Relaxed crystal structures

CsInS2 (C2/c), relaxed in r2SCAN:
{"group": "C2/c", "cell": {"a": 11.29, "b": 11.29, "c": 16.512, "beta": 99.85}, "sites": [["Cs", "8f", 0.0359, 0.1874, 0.392], ["Cs", "8f", 0.2142, 0.438, 0.1067], ["In", "8f", 0.1029, 0.1886, 0.6655], ["In", "8f", 0.145, 0.4364, 0.8348], ["S", "4e", 0, 0.4311, 0.25], ["S", "4e", 0, 0.944, 0.25], ["S", "8f", 0.0438, 0.3126, 0.9271], ["S", "8f", 0.2064, 0.0628, 0.5753], ["S", "8f", 0.2435, 0.1876, 0.2496]]}
